Relaxed structures from a DFT study of interstitial Ti inside the layer in free-standing monolayer 2H-WSe2

They can include metastable forms and reference structures, such as a clean host or a free molecule. Learned potentials proposed many of the starting structures, and made any amorphous part.

A slab (Se72TiW36, charge +2), relaxed in HSE06:
109
Lattice="19.7233 0 0 -9.8616 17.0809 0 0 0 19" pbc="T T F"
Se -1.656 4.977 7.727
Se -6.411 13.169 7.736
Se -7.959 15.987 7.716
Se 4.718 16.029 7.731
Se 6.574 1.907 7.834
Se 9.853 1.911 7.832
Se 13.142 1.9 7.84
Se -0.008 2.057 7.842
Se 4.935 4.742 7.841
Se 1.648 4.837 7.814
Se 8.218 4.752 7.835
Se 11.501 4.75 7.839
Se 14.792 4.752 7.841
Se -3.302 7.646 7.829
Se 3.296 7.605 7.832
Se 6.582 7.592 7.831
Se 9.859 7.598 7.839
Se 13.139 7.593 7.831
Se 0.016 7.666 7.83
Se -4.903 10.412 7.831
Se -1.636 10.448 7.825
Se 1.631 10.442 7.821
Se 4.912 10.409 7.838
Se 11.504 10.447 7.841
Se 8.224 10.453 7.842
Se 3.214 13.235 7.83
Se 6.447 13.207 7.771
Se -3.233 13.266 7.83
Se -0.008 13.275 7.826
Se 8.059 16.043 7.816
Se -4.841 16.101 7.834
Se -1.637 16.13 7.827
Se 1.574 16.128 7.832
Se 3.251 1.882 7.865
Se 16.501 1.866 7.912
Se 9.886 13.389 7.918
W 6.608 0.005 9.5
W 9.831 0.012 9.5
W 18.323 0.805 9.499
W 4.926 2.836 9.5
W 11.499 2.847 9.5
W 8.216 2.854 9.5
W 14.779 2.857 9.499
W 1.661 2.991 9.5
W -1.596 3.303 9.499
W 3.29 5.716 9.5
W 6.578 5.701 9.5
W 9.858 5.7 9.5
W 13.15 5.703 9.5
W -3.291 5.764 9.5
W -0.002 5.785 9.5
W 4.936 8.526 9.5
W 8.215 8.55 9.5
W 11.507 8.547 9.5
W 14.782 8.542 9.5
W -1.643 8.574 9.5
W 1.659 8.574 9.5
W -6.529 11.364 9.5
W -3.264 11.376 9.5
W -0.002 11.386 9.5
W 3.256 11.357 9.5
W 6.545 11.378 9.5
W 9.868 11.41 9.5
W -7.876 14.049 9.5
W 7.96 14.121 9.5
W -4.875 14.185 9.5
W -1.621 14.232 9.5
W 1.604 14.224 9.5
W 4.844 14.177 9.5
Ti 10.139 15.886 9.5
W 6.192 16.829 9.499
W -6.474 17.007 9.5
W 3.217 17.057 9.5
Se 3.251 1.882 11.134
Se 16.501 1.866 11.087
Se 9.886 13.389 11.082
Se 6.574 1.907 11.166
Se 9.853 1.911 11.168
Se 13.143 1.9 11.159
Se -0.008 2.057 11.157
Se 4.934 4.742 11.158
Se 1.648 4.836 11.185
Se 8.218 4.752 11.164
Se 11.501 4.75 11.16
Se 14.792 4.751 11.159
Se -3.302 7.645 11.17
Se 3.296 7.605 11.168
Se 6.582 7.592 11.169
Se 9.86 7.598 11.161
Se 13.139 7.593 11.169
Se 0.016 7.666 11.17
Se -4.903 10.412 11.169
Se -1.636 10.448 11.175
Se 1.631 10.442 11.179
Se 4.912 10.409 11.162
Se 11.504 10.447 11.159
Se 8.224 10.453 11.158
Se 3.215 13.236 11.17
Se 6.447 13.207 11.229
Se -3.233 13.266 11.17
Se -0.008 13.275 11.174
Se 8.058 16.044 11.184
Se -4.841 16.101 11.165
Se -1.637 16.13 11.173
Se 1.574 16.128 11.168
Se -1.656 4.977 11.272
Se -6.411 13.169 11.264
Se -7.958 15.986 11.284
Se 4.718 16.03 11.268

A slab (Se72TiW36, charge +1, net moment 1 μB), relaxed in HSE06:
109
Lattice="19.7233 0 0 -9.8616 17.0809 0 0 0 19" pbc="T T F"
Se -1.654 4.974 7.735
Se -7.963 15.995 7.729
Se -4.734 16.044 7.746
Se 4.715 16.018 7.73
Se 6.577 1.889 7.843
Se 9.86 1.901 7.834
Se 13.145 1.889 7.842
Se 0.001 2.073 7.817
Se 4.929 4.735 7.841
Se 8.217 4.741 7.841
Se 11.503 4.743 7.842
Se 14.794 4.744 7.843
Se 1.655 4.89 7.774
Se -3.312 7.649 7.834
Se 3.31 7.623 7.837
Se 6.584 7.585 7.835
Se 9.86 7.587 7.836
Se 13.139 7.59 7.835
Se 0.013 7.673 7.83
Se -4.921 10.432 7.827
Se -1.634 10.445 7.827
Se 1.64 10.441 7.825
Se 4.93 10.425 7.831
Se 8.225 10.438 7.843
Se 11.505 10.433 7.837
Se -6.505 13.229 7.841
Se -3.238 13.242 7.83
Se 3.232 13.225 7.828
Se 6.511 13.245 7.832
Se -0.001 13.265 7.826
Se -1.597 16.112 7.829
Se 1.591 16.109 7.832
Se 8.053 16.061 7.834
Se 3.239 1.836 7.918
Se 16.498 1.85 7.914
Se 9.868 13.312 7.853
W 9.859 0 9.501
Ti 1.18 0.395 9.499
W 18.327 0.799 9.5
W 4.926 2.835 9.5
W 8.221 2.84 9.501
W 11.503 2.838 9.501
W 14.78 2.846 9.5
W 1.625 3.117 9.5
W -1.611 3.292 9.5
W 3.29 5.731 9.5
W 6.572 5.69 9.501
W 9.86 5.693 9.501
W 13.152 5.696 9.5
W -3.296 5.763 9.5
W 0.011 5.797 9.5
W 4.95 8.546 9.501
W 8.222 8.535 9.501
W 11.501 8.536 9.501
W -1.647 8.575 9.5
W 1.659 8.576 9.501
W 14.774 8.559 9.5
W -6.551 11.354 9.5
W -3.27 11.363 9.501
W 0.004 11.382 9.501
W 3.272 11.354 9.501
W 6.558 11.37 9.501
W 9.872 11.398 9.5
W -8.128 14.177 9.5
W -4.848 14.205 9.5
W -1.616 14.213 9.501
W 1.618 14.206 9.501
W 4.835 14.188 9.501
W 8.149 14.158 9.5
W 6.2 16.803 9.5
W -6.242 16.881 9.5
W -3.222 17.043 9.501
W 3.221 17.043 9.501
Se 3.238 1.835 11.082
Se 16.498 1.85 11.085
Se 9.868 13.312 11.147
Se 6.576 1.889 11.158
Se 9.86 1.901 11.168
Se 13.146 1.889 11.159
Se 0.001 2.073 11.183
Se 4.929 4.735 11.16
Se 8.217 4.741 11.161
Se 11.504 4.743 11.159
Se 14.794 4.744 11.158
Se 1.655 4.89 11.226
Se -3.312 7.649 11.167
Se 3.31 7.622 11.164
Se 6.584 7.585 11.166
Se 9.861 7.587 11.165
Se 13.139 7.59 11.166
Se 0.013 7.673 11.17
Se -4.921 10.432 11.174
Se -1.634 10.444 11.174
Se 1.64 10.441 11.177
Se 4.93 10.425 11.171
Se 8.225 10.438 11.158
Se 11.505 10.433 11.163
Se -6.506 13.229 11.16
Se -3.239 13.242 11.171
Se 3.232 13.225 11.174
Se 6.512 13.245 11.169
Se -0.001 13.265 11.176
Se -1.597 16.112 11.172
Se 1.591 16.109 11.17
Se 8.054 16.061 11.166
Se -1.654 4.973 11.265
Se -7.964 15.995 11.27
Se -4.735 16.044 11.254
Se 4.715 16.018 11.271

A slab (Se72TiW36), relaxed in HSE06:
109
Lattice="19.7233 0 0 -9.8616 17.0809 0 0 0 19" pbc="T T F"
Se -1.653 4.971 7.744
Se -7.958 16.03 7.745
Se -4.712 16.039 7.743
Se 4.696 16.019 7.73
Se 6.577 1.89 7.843
Se 9.858 1.906 7.835
Se 13.143 1.894 7.843
Se 0.001 2.078 7.821
Se 4.928 4.739 7.843
Se 8.215 4.748 7.842
Se 14.794 4.747 7.844
Se 11.503 4.751 7.843
Se 1.653 4.91 7.767
Se 3.313 7.633 7.837
Se 6.585 7.596 7.838
Se 9.86 7.599 7.836
Se 13.138 7.601 7.838
Se -3.312 7.653 7.835
Se 0.011 7.68 7.829
Se -4.922 10.443 7.825
Se -1.633 10.446 7.827
Se 1.641 10.443 7.825
Se 4.933 10.438 7.828
Se 8.226 10.456 7.846
Se 11.504 10.452 7.843
Se -3.228 13.239 7.825
Se 3.227 13.225 7.823
Se 0.002 13.263 7.824
Se 9.873 13.328 7.833
Se -1.589 16.109 7.828
Se 1.587 16.109 7.832
Se 8.014 16.076 7.812
Se 3.232 1.843 7.931
Se 16.499 1.848 7.919
Se -6.514 13.258 7.859
Se 6.525 13.272 7.854
W 9.86 0.001 9.5
Ti 1.252 0.487 9.5
W 18.327 0.77 9.5
W 4.927 2.837 9.5
W 8.22 2.846 9.5
W 11.501 2.845 9.5
W 14.782 2.846 9.5
W 1.621 3.151 9.5
W -1.61 3.272 9.5
W 3.289 5.744 9.5
W 6.571 5.699 9.5
W 9.859 5.703 9.5
W 13.152 5.703 9.5
W -3.296 5.766 9.5
W 0.01 5.81 9.5
W 8.225 8.548 9.5
W 11.498 8.548 9.5
W -4.948 8.57 9.5
W -1.645 8.578 9.5
W 1.658 8.579 9.5
W 4.951 8.561 9.5
W -6.546 11.368 9.5
W -3.268 11.366 9.5
W 0.005 11.384 9.5
W 3.274 11.359 9.5
W 6.556 11.38 9.5
W 9.87 11.428 9.5
W -8.174 14.207 9.5
W -4.817 14.21 9.5
W -1.61 14.209 9.5
W 1.617 14.203 9.5
W 4.811 14.198 9.5
W 8.2 14.201 9.5
W 6.188 16.799 9.5
W -6.228 16.855 9.5
W -3.206 17.04 9.5
W 3.211 17.048 9.5
Se 3.231 1.843 11.069
Se 16.499 1.848 11.08
Se -6.514 13.258 11.141
Se 6.525 13.273 11.146
Se 6.577 1.89 11.157
Se 9.858 1.906 11.165
Se 13.143 1.894 11.157
Se 0.001 2.077 11.178
Se 4.928 4.739 11.158
Se 8.215 4.748 11.158
Se 14.794 4.747 11.156
Se 11.503 4.751 11.157
Se 1.653 4.91 11.233
Se 3.313 7.633 11.163
Se 6.586 7.596 11.163
Se 9.86 7.599 11.164
Se 13.138 7.601 11.163
Se -3.312 7.653 11.165
Se 0.011 7.679 11.171
Se -4.922 10.443 11.175
Se -1.633 10.446 11.173
Se 1.641 10.443 11.175
Se 4.933 10.438 11.172
Se 8.226 10.456 11.154
Se 11.504 10.452 11.157
Se -3.228 13.239 11.175
Se 3.227 13.225 11.178
Se 0.001 13.263 11.176
Se 9.873 13.329 11.167
Se -1.589 16.109 11.172
Se 1.587 16.109 11.169
Se 8.015 16.076 11.187
Se -1.653 4.97 11.256
Se -7.958 16.03 11.255
Se -4.712 16.039 11.257
Se 4.696 16.019 11.27

A slab (Se72TiW36, charge +2), relaxed in rev-vdW-DF2:
109
Lattice="19.8263 0 0 -9.9132 17.1701 0 0 0 19" pbc="T T F"
Se -1.659 4.989 7.701
Se -6.449 13.241 7.712
Se 6.484 13.274 7.749
Se -8.011 16.087 7.685
Se 4.751 16.113 7.706
Se 3.278 1.89 7.841
Se 6.613 1.914 7.814
Se 9.909 1.918 7.812
Se 13.216 1.904 7.821
Se 0.009 2.042 7.821
Se 4.965 4.765 7.823
Se 8.266 4.774 7.816
Se 11.567 4.772 7.821
Se 14.877 4.771 7.821
Se 1.662 4.852 7.797
Se 3.318 7.639 7.811
Se 6.622 7.63 7.811
Se 9.916 7.636 7.82
Se 13.212 7.63 7.811
Se -3.315 7.679 7.81
Se 0.021 7.698 7.811
Se -4.927 10.465 7.813
Se -1.641 10.498 7.806
Se 1.644 10.492 7.802
Se 4.943 10.46 7.818
Se 8.273 10.508 7.823
Se 11.57 10.502 7.821
Se -3.25 13.335 7.811
Se -0.005 13.341 7.807
Se 3.237 13.303 7.812
Se 8.109 16.121 7.796
Se -4.869 16.186 7.82
Se -1.643 16.212 7.806
Se 1.587 16.21 7.812
Se 16.59 1.873 7.894
Se 9.938 13.46 7.899
W 6.648 0.004 9.5
W 9.886 0.01 9.5
W 18.433 0.802 9.5
W 4.956 2.847 9.5
W 8.263 2.867 9.5
W 11.563 2.858 9.5
W 14.862 2.866 9.5
W 1.682 2.989 9.5
W -1.592 3.316 9.5
W 3.313 5.742 9.5
W 6.618 5.728 9.5
W 9.915 5.727 9.5
W 13.224 5.729 9.5
W -3.3 5.785 9.5
W 0.002 5.804 9.5
W -1.648 8.612 9.5
W 1.673 8.613 9.5
W 4.966 8.566 9.5
W 8.263 8.593 9.5
W 11.571 8.591 9.5
W 14.864 8.583 9.5
W -6.562 11.427 9.5
W -3.279 11.434 9.5
W 0.002 11.442 9.5
W 3.279 11.413 9.5
W 6.584 11.438 9.5
W 9.926 11.473 9.5
W -7.915 14.132 9.5
W 8.002 14.192 9.5
W -4.905 14.256 9.5
W -1.628 14.306 9.5
W 1.617 14.297 9.5
W 4.877 14.252 9.5
Ti 10.21 15.987 9.5
W 6.227 16.912 9.5
W -6.523 17.104 9.5
W 3.241 17.142 9.5
Se 16.59 1.873 11.106
Se 9.938 13.46 11.101
Se 3.278 1.89 11.159
Se 6.613 1.914 11.186
Se 9.909 1.918 11.188
Se 13.216 1.904 11.179
Se 0.009 2.042 11.179
Se 4.965 4.764 11.178
Se 8.266 4.774 11.185
Se 11.567 4.772 11.18
Se 14.877 4.771 11.179
Se 1.662 4.852 11.203
Se 3.318 7.639 11.189
Se 6.622 7.63 11.189
Se 9.916 7.636 11.181
Se 13.212 7.63 11.189
Se -3.315 7.679 11.19
Se 0.021 7.698 11.189
Se -4.927 10.465 11.187
Se -1.641 10.498 11.194
Se 1.644 10.492 11.199
Se 4.943 10.46 11.182
Se 8.273 10.508 11.177
Se 11.57 10.502 11.179
Se -3.25 13.335 11.189
Se -0.005 13.341 11.193
Se 3.236 13.303 11.189
Se 8.109 16.121 11.204
Se -4.869 16.186 11.18
Se -1.643 16.212 11.194
Se 1.587 16.21 11.188
Se -1.659 4.989 11.299
Se -6.449 13.241 11.288
Se 6.484 13.274 11.251
Se -8.011 16.087 11.315
Se 4.751 16.113 11.294

A slab (Se72TiW36, charge +1, net moment 1 μB), relaxed in rev-vdW-DF2:
109
Lattice="19.8263 0 0 -9.9132 17.1701 0 0 0 19" pbc="T T F"
Se -1.655 5.007 7.691
Se -8.039 16.087 7.658
Se 4.75 16.1 7.691
Se 3.341 1.902 7.818
Se 6.629 1.91 7.816
Se 9.91 1.909 7.813
Se 13.205 1.895 7.822
Se 0.015 2.01 7.827
Se 1.669 4.813 7.822
Se 4.972 4.774 7.82
Se 8.269 4.77 7.813
Se 11.568 4.768 7.821
Se 14.874 4.786 7.822
Se 3.322 7.642 7.81
Se 6.619 7.625 7.815
Se 9.916 7.623 7.813
Se 13.215 7.633 7.813
Se -3.32 7.697 7.812
Se 0.027 7.7 7.811
Se -4.942 10.492 7.805
Se -1.647 10.508 7.809
Se 1.649 10.495 7.807
Se 4.956 10.473 7.81
Se 8.265 10.476 7.82
Se 11.574 10.473 7.816
Se -6.556 13.294 7.811
Se -3.287 13.345 7.813
Se -0.011 13.343 7.81
Se 3.259 13.298 7.811
Se 6.58 13.317 7.822
Se 9.937 13.324 7.819
Se -4.88 16.201 7.811
Se -1.645 16.205 7.805
Se 1.588 16.197 7.813
Se 8.181 16.152 7.828
Se 16.537 1.899 7.869
W 9.887 -0.001 9.499
W 18.307 0.878 9.499
W 1.728 2.903 9.5
W 4.978 2.859 9.5
W 8.271 2.868 9.499
W 11.56 2.852 9.499
W 14.841 2.878 9.499
W -1.625 3.357 9.499
W 3.322 5.749 9.499
W 6.623 5.723 9.499
W 9.916 5.721 9.499
W 13.223 5.732 9.499
W -3.299 5.801 9.499
W 0.002 5.809 9.499
W -4.969 8.608 9.499
W -1.645 8.619 9.499
W 1.677 8.612 9.499
W 4.967 8.579 9.499
W 8.268 8.572 9.499
W 11.566 8.572 9.499
W -6.583 11.41 9.5
W -3.296 11.444 9.499
W 0.001 11.446 9.499
W 3.294 11.413 9.5
W 6.596 11.419 9.5
W 9.926 11.428 9.5
W -8.193 14.238 9.5
W 8.262 14.222 9.5
W -4.927 14.291 9.5
W -1.646 14.304 9.499
W 1.627 14.286 9.499
W 4.884 14.265 9.5
Ti -9.346 16.838 9.5
W 6.194 16.901 9.499
W -6.516 17.146 9.5
W 3.24 17.127 9.499
W -3.26 17.166 9.5
Se 16.537 1.899 11.13
Se 3.341 1.902 11.181
Se 6.629 1.91 11.183
Se 9.91 1.909 11.186
Se 13.205 1.895 11.176
Se 0.015 2.01 11.172
Se 1.669 4.813 11.177
Se 4.972 4.774 11.179
Se 8.269 4.77 11.185
Se 11.568 4.768 11.178
Se 14.875 4.786 11.176
Se 3.321 7.642 11.189
Se 6.619 7.625 11.184
Se 9.916 7.623 11.185
Se 13.215 7.632 11.186
Se -3.32 7.697 11.186
Se 0.027 7.7 11.188
Se -4.942 10.492 11.194
Se -1.647 10.508 11.189
Se 1.649 10.495 11.192
Se 4.956 10.473 11.189
Se 8.265 10.476 11.179
Se 11.574 10.473 11.184
Se -6.556 13.294 11.189
Se -3.287 13.345 11.186
Se -0.011 13.343 11.189
Se 3.258 13.298 11.188
Se 6.58 13.317 11.177
Se 9.936 13.324 11.181
Se -4.879 16.201 11.188
Se -1.645 16.205 11.194
Se 1.588 16.197 11.186
Se 8.181 16.152 11.171
Se -1.655 5.007 11.307
Se -8.039 16.087 11.342
Se 4.75 16.1 11.308

A slab (Se72TiW36), relaxed in rev-vdW-DF2:
109
Lattice="19.8263 0 0 -9.9132 17.1701 0 0 0 19" pbc="T T F"
Se -1.649 5.017 7.686
Se -8.044 16.09 7.673
Se 4.744 16.09 7.687
Se 3.348 1.894 7.819
Se 6.631 1.908 7.817
Se 9.912 1.907 7.813
Se 13.208 1.892 7.824
Se 0.026 1.994 7.844
Se 1.662 4.809 7.828
Se 4.968 4.773 7.822
Se 8.269 4.77 7.815
Se 11.57 4.766 7.823
Se 14.878 4.785 7.824
Se 3.32 7.642 7.81
Se 6.618 7.625 7.817
Se 9.917 7.624 7.815
Se 13.217 7.632 7.813
Se -3.318 7.699 7.814
Se 0.027 7.708 7.807
Se -4.943 10.493 7.806
Se -1.648 10.51 7.808
Se 1.647 10.496 7.807
Se 4.955 10.474 7.811
Se 8.263 10.48 7.822
Se 11.576 10.473 7.817
Se -6.554 13.297 7.81
Se -3.287 13.344 7.812
Se -0.013 13.342 7.809
Se 3.252 13.293 7.808
Se 6.58 13.325 7.828
Se 9.947 13.323 7.819
Se -4.88 16.197 7.81
Se -1.646 16.203 7.806
Se 1.586 16.194 7.814
Se 8.2 16.15 7.844
Se 16.532 1.902 7.854
W 18.264 0.902 9.5
W 1.74 2.893 9.5
W 4.982 2.858 9.5
W 8.274 2.865 9.499
W 11.561 2.85 9.499
W 14.841 2.878 9.499
W -1.615 3.373 9.499
W 6.621 5.722 9.499
W 9.916 5.721 9.499
W 13.225 5.732 9.499
W -3.295 5.805 9.499
W -0.01 5.828 9.499
W 3.318 5.751 9.499
W -4.968 8.61 9.499
W -1.643 8.624 9.499
W 1.676 8.614 9.499
W 4.965 8.58 9.499
W 8.268 8.574 9.499
W 11.568 8.572 9.499
W -6.581 11.413 9.499
W -3.296 11.444 9.499
W -0.001 11.447 9.499
W 3.291 11.412 9.499
W 6.592 11.42 9.5
W 9.929 11.426 9.5
W -8.184 14.233 9.5
W 8.277 14.216 9.5
W -4.924 14.289 9.5
W -1.646 14.302 9.499
W 1.623 14.28 9.499
W 4.862 14.264 9.5
Ti -9.396 16.869 9.5
W 6.184 16.883 9.5
W -6.506 17.141 9.5
W 3.238 17.12 9.499
W -3.261 17.162 9.499
W -0.027 17.167 9.499
Se 16.532 1.902 11.145
Se 3.348 1.894 11.181
Se 6.631 1.908 11.182
Se 9.912 1.907 11.185
Se 13.208 1.892 11.174
Se 0.026 1.995 11.155
Se 1.662 4.81 11.171
Se 4.968 4.774 11.177
Se 8.269 4.77 11.183
Se 11.57 4.766 11.175
Se 14.878 4.785 11.174
Se 3.319 7.642 11.188
Se 6.618 7.625 11.182
Se 9.917 7.623 11.183
Se 13.218 7.632 11.185
Se -3.318 7.699 11.184
Se 0.027 7.708 11.19
Se -4.942 10.493 11.192
Se -1.648 10.51 11.189
Se 1.647 10.496 11.191
Se 4.954 10.474 11.188
Se 8.263 10.48 11.177
Se 11.576 10.472 11.182
Se -6.553 13.297 11.19
Se -3.286 13.344 11.186
Se -0.013 13.342 11.189
Se 3.251 13.293 11.191
Se 6.579 13.325 11.171
Se 9.947 13.323 11.181
Se -4.879 16.196 11.19
Se -1.646 16.203 11.193
Se 1.586 16.193 11.184
Se 8.199 16.151 11.155
Se -1.649 5.017 11.312
Se -8.044 16.091 11.327
Se 4.744 16.09 11.312

A slab (Se72TiW36, charge -1, net moment 1 μB), relaxed in rev-vdW-DF2:
109
Lattice="19.8263 0 0 -9.9132 17.1701 0 0 0 19" pbc="T T F"
Se -1.667 5.017 7.721
Se 1.656 4.965 7.728
Se -4.767 16.117 7.708
Se 4.763 16.108 7.708
Se 6.595 1.893 7.826
Se 9.911 1.909 7.815
Se 13.227 1.898 7.826
Se -0.006 2.163 7.803
Se 4.936 4.759 7.825
Se 8.249 4.761 7.826
Se 11.564 4.765 7.826
Se 14.879 4.77 7.826
Se 6.611 7.624 7.818
Se 9.909 7.625 7.818
Se 13.209 7.632 7.818
Se -3.33 7.706 7.814
Se 0.008 7.736 7.81
Se 3.327 7.683 7.816
Se -4.953 10.501 7.806
Se -1.643 10.513 7.807
Se 1.65 10.51 7.805
Se 4.958 10.493 7.808
Se 8.261 10.488 7.824
Se 11.567 10.488 7.822
Se -6.556 13.326 7.827
Se -3.253 13.313 7.807
Se 0.004 13.343 7.805
Se 3.257 13.303 7.806
Se 6.563 13.328 7.819
Se 9.926 13.347 7.811
Se -8.093 16.12 7.769
Se 8.149 16.137 7.82
Se -1.608 16.197 7.812
Se 1.61 16.197 7.814
Se 3.228 1.832 7.918
Se 16.602 1.851 7.902
Ti 1.286 0.62 9.501
W 18.473 0.778 9.501
W 4.936 2.844 9.5
W 8.257 2.848 9.5
W 11.565 2.85 9.5
W 14.878 2.857 9.5
W 1.647 3.224 9.5
W -1.633 3.312 9.5
W 6.593 5.719 9.5
W 9.907 5.72 9.5
W 13.223 5.725 9.5
W -3.314 5.815 9.5
W 3.292 5.789 9.5
W 0.006 5.859 9.5
W -4.976 8.617 9.5
W -1.657 8.638 9.5
W 1.667 8.638 9.5
W 4.973 8.606 9.5
W 8.26 8.576 9.5
W 11.56 8.577 9.5
W -6.584 11.43 9.5
W -3.288 11.429 9.5
W 3.294 11.424 9.5
W 6.588 11.434 9.5
W 9.916 11.448 9.5
W 0.005 11.454 9.5
W 8.247 14.215 9.5
W 11.596 14.233 9.5
W -4.857 14.285 9.5
W -1.623 14.286 9.5
W 1.634 14.283 9.5
W 4.86 14.274 9.5
W -6.275 16.912 9.5
W 6.265 16.878 9.5
W -3.25 17.12 9.5
W 3.254 17.131 9.5
W 0.001 17.168 9.5
Se 3.228 1.832 11.082
Se 16.602 1.851 11.098
Se 6.595 1.893 11.175
Se 9.911 1.909 11.185
Se 13.227 1.899 11.174
Se -0.006 2.164 11.199
Se 4.936 4.759 11.176
Se 8.249 4.761 11.175
Se 11.564 4.765 11.174
Se 14.879 4.77 11.174
Se 6.611 7.625 11.182
Se 9.909 7.625 11.182
Se 13.21 7.632 11.182
Se -3.331 7.706 11.186
Se 0.008 7.737 11.19
Se 3.327 7.683 11.184
Se -4.953 10.501 11.193
Se -1.643 10.513 11.193
Se 1.65 10.51 11.195
Se 4.958 10.493 11.192
Se 8.261 10.488 11.176
Se 11.568 10.488 11.177
Se -6.555 13.326 11.173
Se -3.253 13.312 11.192
Se 0.004 13.343 11.195
Se 3.257 13.303 11.194
Se 6.563 13.328 11.181
Se 9.926 13.346 11.189
Se -8.093 16.12 11.232
Se 8.149 16.136 11.181
Se -1.608 16.196 11.187
Se 1.61 16.197 11.186
Se -1.667 5.018 11.279
Se 1.656 4.966 11.272
Se -4.767 16.116 11.292
Se 4.762 16.108 11.292

A slab (Se72TiW36, charge -2), relaxed in rev-vdW-DF2:
109
Lattice="19.8263 0 0 -9.9132 17.1701 0 0 0 19" pbc="T T F"
Se -1.673 5.04 7.718
Se 1.656 4.978 7.724
Se -4.782 16.113 7.701
Se 4.78 16.102 7.706
Se 6.589 1.89 7.828
Se 9.913 1.903 7.814
Se 13.237 1.895 7.827
Se -0.016 2.205 7.808
Se 4.928 4.756 7.827
Se 8.246 4.754 7.827
Se 11.566 4.76 7.826
Se 14.886 4.768 7.83
Se 6.608 7.619 7.819
Se 9.909 7.618 7.819
Se 13.213 7.627 7.818
Se -3.331 7.72 7.81
Se 0.007 7.747 7.812
Se 3.324 7.691 7.813
Se -4.956 10.506 7.807
Se -1.644 10.523 7.805
Se 1.649 10.517 7.804
Se 4.96 10.494 7.81
Se 8.256 10.477 7.822
Se 11.572 10.475 7.82
Se -6.559 13.328 7.82
Se -3.256 13.317 7.808
Se 0.003 13.348 7.803
Se 3.258 13.305 7.805
Se 6.563 13.327 7.809
Se 9.93 13.312 7.81
Se -8.139 16.119 7.788
Se 8.213 16.122 7.848
Se -1.614 16.198 7.815
Se 1.618 16.198 7.815
Se 3.222 1.819 7.919
Se 16.616 1.841 7.894
Ti 1.269 0.662 9.5
W 18.475 0.804 9.5
W 4.927 2.838 9.5
W 8.259 2.84 9.5
W 11.567 2.844 9.5
W 14.894 2.846 9.5
W 1.66 3.24 9.5
W -1.652 3.336 9.5
W 6.589 5.715 9.5
W 9.907 5.712 9.5
W 13.224 5.722 9.5
W -3.313 5.836 9.5
W 3.286 5.801 9.5
W -0.001 5.87 9.5
W -4.975 8.621 9.5
W 1.669 8.648 9.5
W 4.97 8.606 9.5
W 8.257 8.568 9.5
W 11.564 8.569 9.5
W -1.659 8.652 9.5
W -6.586 11.432 9.5
W -3.289 11.434 9.5
W 3.294 11.426 9.5
W 6.588 11.437 9.5
W 9.919 11.422 9.5
W 0.005 11.46 9.5
W 8.257 14.178 9.5
W 11.589 14.213 9.5
W -4.86 14.289 9.5
W -1.624 14.287 9.5
W 1.634 14.283 9.5
W 4.859 14.274 9.5
W -6.288 16.892 9.5
W 6.287 16.858 9.5
W -3.265 17.113 9.5
W 3.268 17.126 9.5
W 0.004 17.166 9.5
Se 3.222 1.82 11.082
Se 16.616 1.841 11.105
Se 6.589 1.889 11.172
Se 9.914 1.903 11.186
Se 13.237 1.895 11.172
Se -0.017 2.205 11.192
Se 4.928 4.756 11.173
Se 8.247 4.754 11.173
Se 11.566 4.76 11.173
Se 14.886 4.768 11.169
Se 6.608 7.62 11.181
Se 9.909 7.618 11.181
Se 13.213 7.627 11.181
Se -3.331 7.72 11.189
Se 0.007 7.748 11.187
Se 3.324 7.691 11.186
Se -4.956 10.506 11.192
Se -1.644 10.523 11.194
Se 1.649 10.518 11.196
Se 4.96 10.495 11.19
Se 8.256 10.477 11.178
Se 11.572 10.475 11.18
Se -6.558 13.328 11.18
Se -3.256 13.317 11.192
Se 0.003 13.348 11.196
Se 3.258 13.306 11.194
Se 6.563 13.327 11.19
Se 9.929 13.312 11.19
Se -8.139 16.119 11.213
Se 8.213 16.122 11.151
Se -1.614 16.198 11.185
Se 1.618 16.198 11.184
Se -1.673 5.04 11.281
Se 1.655 4.979 11.276
Se -4.782 16.113 11.299
Se 4.78 16.102 11.293
